Relaxed surfaces of TaNbO3F3 (R3m)

Miller indices refer to the conventional cell with roughly a = 5.6 Å, c = 13.8 Å. A slab's termination, or an adsorbate's site, needn't be the most stable one. Unless it was free, the lattice is the bulk crystal's, which may come from another functional.

A (0001) slab (24 F, 8 Nb, 24 O and 8 Ta atoms, net moment 0.8 μB), relaxed in r2SCAN with the first 38 atoms held:
64
Lattice="5.612 0 0 0 9.7203 0 0 0 33.2182" pbc="T T F"
F 0 1.596 12.03
F 1.424 4.062 12.03
F 4.188 4.062 12.03
F 2.806 6.456 12.03
F 1.382 8.923 12.03
F 4.23 8.923 12.03
Nb 0 3.24 13.366
Nb 2.806 8.1 13.366
O 2.806 0.005 14.327
O 1.408 2.427 14.327
O 4.204 2.427 14.327
O 0 4.865 14.327
O 1.398 7.288 14.327
O 4.214 7.288 14.327
Ta 2.806 1.62 15.278
Ta 0 6.48 15.278
F 1.424 0.822 16.609
F 4.188 0.822 16.609
F 2.806 3.216 16.609
F 1.382 5.682 16.609
F 4.23 5.682 16.609
F 0 8.076 16.609
Nb 0 0 17.946
Nb 2.806 4.86 17.946
O 0 1.625 18.906
O 1.398 4.047 18.906
O 4.214 4.047 18.906
O 2.806 6.485 18.906
O 1.408 8.908 18.906
O 4.204 8.908 18.906
Ta 0 3.24 19.857
Ta 2.806 8.1 19.857
F 1.382 2.442 21.189
F 4.23 2.442 21.189
F 0 4.836 21.189
F 1.424 7.302 21.189
F 4.188 7.302 21.189
F 2.806 9.696 21.189
F 2.806 1.557 7.032
F 5.61 7.356 7.171
F 0.001 4.726 7.694
Nb 0 6.335 8.741
Nb 2.806 1.632 8.897
O 1.378 0.763 9.692
O 4.233 0.763 9.692
O 2.806 3.298 9.697
O 1.465 5.74 9.747
O 4.148 5.739 9.748
O -0.001 8.064 9.764
Ta 2.806 4.899 10.736
Ta 0 9.629 10.699
Nb 2.799 1.723 22.535
Nb 0.016 6.438 22.497
O 2.767 3.289 23.447
O 1.295 5.521 23.493
O 1.425 0.821 23.6
O 4.173 0.844 23.627
O 4.185 5.669 23.563
O 5.598 8.046 23.625
Ta 5.604 9.708 24.357
Ta 2.805 4.986 24.503
F 2.484 6.409 25.715
F 3.227 3.875 25.966
F 0.032 0.044 26.223

A (0001) slab (12 F, 4 Nb, 12 O and 4 Ta atoms, net moment 1.6 μB), relaxed in r2SCAN with the first 16 atoms held:
32
Lattice="5.612 0 0 -2.806 4.8601 0 0 0 31.8816" pbc="T T F"
Nb 2.806 1.62 12.03
O 1.398 0.807 12.99
O 4.214 0.807 12.99
O 2.806 3.245 12.99
Ta 0 0 13.941
F 0 1.596 15.272
F -1.424 4.062 15.272
F 1.424 4.062 15.272
Nb 0 3.24 16.609
O 2.806 0.005 17.57
O 1.408 2.427 17.57
O 4.204 2.427 17.57
Ta 2.806 1.62 18.521
F 1.424 0.822 19.852
F 4.188 0.822 19.852
F 2.806 3.216 19.852
Nb 0 0 7.561
O 0 1.706 8.28
O -1.329 4.007 8.28
O 1.329 4.007 8.28
Ta 0 3.24 9.361
F -1.392 2.437 10.644
F 1.392 2.437 10.644
F 0 4.847 10.644
Nb 0 0 21.401
O 0 1.638 22.166
O -1.388 4.041 22.166
O 1.388 4.041 22.166
Ta 0 3.24 23.43
F -1.365 2.452 24.399
F 1.365 2.452 24.399
F 0 4.816 24.399

A (01-15) slab (30 F, 10 Nb, 30 O and 10 Ta atoms, net moment 0.1 μB), relaxed in r2SCAN with the first 26 atoms held:
80
Lattice="5.612 0 0 0 18.6103 0 0 0 26.8626" pbc="T T F"
Nb 0 5.17 11.478
Nb 2.806 14.475 11.478
F 1.424 3.797 12.237
F 4.188 3.797 12.237
O 2.806 8.459 12.234
F 1.382 13.102 12.237
F 4.23 13.102 12.237
O 0 17.764 12.234
Ta 2.806 2.447 13.003
Ta 0 11.752 13.003
O 1.408 1.276 13.434
O 4.204 1.276 13.434
O 1.398 10.581 13.434
O 4.214 10.581 13.434
F 0 5.944 13.451
F 2.806 15.249 13.451
Nb 0 0.096 13.87
Nb 2.806 9.401 13.87
O 2.806 3.385 14.626
F 1.382 8.027 14.629
F 4.23 8.027 14.629
O 0 12.69 14.626
F 1.424 17.333 14.629
F 4.188 17.333 14.629
Ta 0 6.678 15.395
Ta 2.806 15.983 15.395
F 0.009 4.061 6.687
F 2.786 13.56 6.672
O 2.783 18.298 7.614
O 4.177 11.316 8.218
Ta 2.778 12.501 8.206
Ta 5.602 3.12 8.297
O 1.312 11.428 8.276
O 4.18 1.999 8.433
O 1.445 2.038 8.456
F 2.732 7.151 8.674
F 5.568 16.554 8.689
Nb 2.796 0.69 8.967
Nb 5.573 10.257 9.139
O 5.574 4.227 9.738
O 2.806 13.476 9.752
F 1.408 9.01 9.99
F 4.159 8.967 9.964
F 1.39 18.305 10.054
F 4.171 18.301 10.074
Ta 2.796 7.506 10.548
Ta 5.607 16.804 10.568
O 1.379 6.343 11.013
O 4.158 6.336 10.98
O 1.363 15.63 10.978
O 4.198 15.635 11.008
F 2.81 1.855 11.062
F 0.015 11.083 11.065
F 0.13 0.896 15.796
O 4.221 5.514 15.841
F 2.805 9.962 15.839
O 4.2 14.809 15.844
O 1.398 5.532 15.85
O 1.4 14.851 15.873
Nb 2.786 4.324 16.307
Nb 5.61 13.65 16.289
F 4.19 12.112 16.791
F 1.472 12.154 16.768
F 4.188 2.812 16.903
F 1.334 2.884 16.951
O 2.884 16.99 17.008
O 0 7.626 17.064
Ta 5.529 1.519 17.711
Ta 2.805 11.151 17.87
F 2.862 4.728 18.162
F 0 13.875 18.158
O 1.302 0.424 18.347
O 4.147 9.799 18.4
O 1.403 9.853 18.376
Nb 5.603 8.735 18.547
Nb 2.827 17.979 18.633
O 4.176 0.712 18.756
O 2.812 12.143 19.258
F 2.518 16.914 20.133
F 0.027 7.819 20.168

A (01-12) slab (18 F, 6 Nb, 18 O and 6 Ta atoms), relaxed in r2SCAN with the first 20 atoms held:
48
Lattice="5.612 0 0 0 11.2197 0 0 0 26.774" pbc="T T F"
O 2.806 0.004 11.389
F 0 2.821 11.418
O 2.806 5.614 11.389
F 0 8.43 11.418
Nb 2.806 0.159 13.271
Nb 2.806 5.769 13.271
O 1.398 1.413 13.379
O 4.214 1.413 13.379
F 1.382 4.203 13.371
F 4.23 4.203 13.371
O 1.398 7.022 13.379
O 4.214 7.022 13.379
F 1.382 9.813 13.371
F 4.23 9.813 13.371
Ta 0 2.655 13.489
Ta 0 8.265 13.489
F 2.806 0.018 15.385
O 0 2.811 15.356
F 2.806 5.628 15.385
O 0 8.421 15.356
F 2.806 0.571 7.612
F 2.806 6.181 7.612
O 1.427 4.338 9.235
O 4.185 4.338 9.235
O 1.427 9.947 9.235
O 4.185 9.947 9.235
Nb 0 3.086 9.411
Ta 2.806 5.592 9.416
Nb 0 8.696 9.411
Ta 2.806 11.202 9.416
F 1.404 1.51 9.593
F 4.207 1.51 9.593
F 1.404 7.12 9.593
F 4.208 7.12 9.593
Nb 0 3.08 17.207
Nb 0 8.689 17.207
F 1.4 1.44 17.333
F 4.212 1.44 17.333
F 1.4 7.05 17.333
F 4.212 7.05 17.333
O 1.408 4.227 17.52
O 4.204 4.227 17.52
O 1.408 9.836 17.52
O 4.204 9.836 17.52
Ta 2.806 5.588 17.694
Ta 2.806 11.198 17.694
O 2.806 0.194 19.39
O 2.806 5.804 19.39
